Relaxed crystal structures

Cu3TaTe4 (P-43m), relaxed in HSE06:
{"group": "P-43m", "cell": {"a": 6.026}, "sites": [["Ta", "1a", 0, 0, 0], ["Cu", "3d", 0.5, 0, 0], ["Te", "4e", 0.2527, 0.2527, 0.2527]]}

KCuTe (P63/mmc), relaxed in HSE06:
{"group": "P6_3/mmc", "cell": {"a": 4.483, "c": 10.094}, "sites": [["K", "2a", 0, 0, 0], ["Cu", "2c", "1/3", "2/3", 0.25], ["Te", "2d", "1/3", "2/3", 0.75]]}

KCuSe (P63/mmc), relaxed in HSE06:
{"group": "P6_3/mmc", "cell": {"a": 4.199, "c": 9.686}, "sites": [["K", "2a", 0, 0, 0], ["Cu", "2c", "1/3", "2/3", 0.25], ["Se", "2d", "1/3", "2/3", 0.75]]}

KNaCu2Se2 (P-3m1), relaxed in HSE06:
{"group": "P-3m1", "cell": {"a": 4.169, "c": 8.902}, "sites": [["K", "1a", 0, 0, 0], ["Na", "1b", 0, 0, 0.5], ["Cu", "2d", "1/3", "2/3", 0.278], ["Se", "2d", "1/3", "2/3", 0.7289]]}

RbCuSe (P63/mmc), relaxed in HSE06:
{"group": "P6_3/mmc", "cell": {"a": 4.227, "c": 10.345}, "sites": [["Rb", "2a", 0, 0, 0], ["Cu", "2c", "1/3", "2/3", 0.25], ["Se", "2d", "1/3", "2/3", 0.75]]}

K2CuAs (Cmcm), relaxed in HSE06:
{"group": "Cmcm", "cell": {"a": 10.077, "b": 7.616, "c": 5.925}, "sites": [["K", "8g", 0.1683, 0.6459, 0.25], ["Cu", "4a", 0, 0, 0], ["As", "4c", 0, 0.2389, 0.25]]}

RbKCu2Se2 (P-3m1), relaxed in HSE06:
{"group": "P-3m1", "cell": {"a": 4.212, "c": 9.997}, "sites": [["K", "1a", 0, 0, 0], ["Rb", "1b", 0, 0, 0.5], ["Cu", "2d", "1/3", "2/3", 0.2405], ["Se", "2d", "1/3", "2/3", 0.7586]]}
